Relaxed crystal structures

MnFeO3 (Cc), relaxed in r2SCANh:
{"group": "Cc", "cell": {"a": 8.783, "b": 4.999, "c": 5.586, "beta": 125.15}, "sites": [["Mn", "4a", 0.349, 0.2503, 0.047], ["Fe", "4a", 0.1445, 0.2558, 0.4304], ["O", "4a", 0.2524, 0.5389, 0.7684], ["O", "4a", 0.403, 0.0839, 0.7301], ["O", "4a", 0.0972, 0.0997, 0.7532]]}
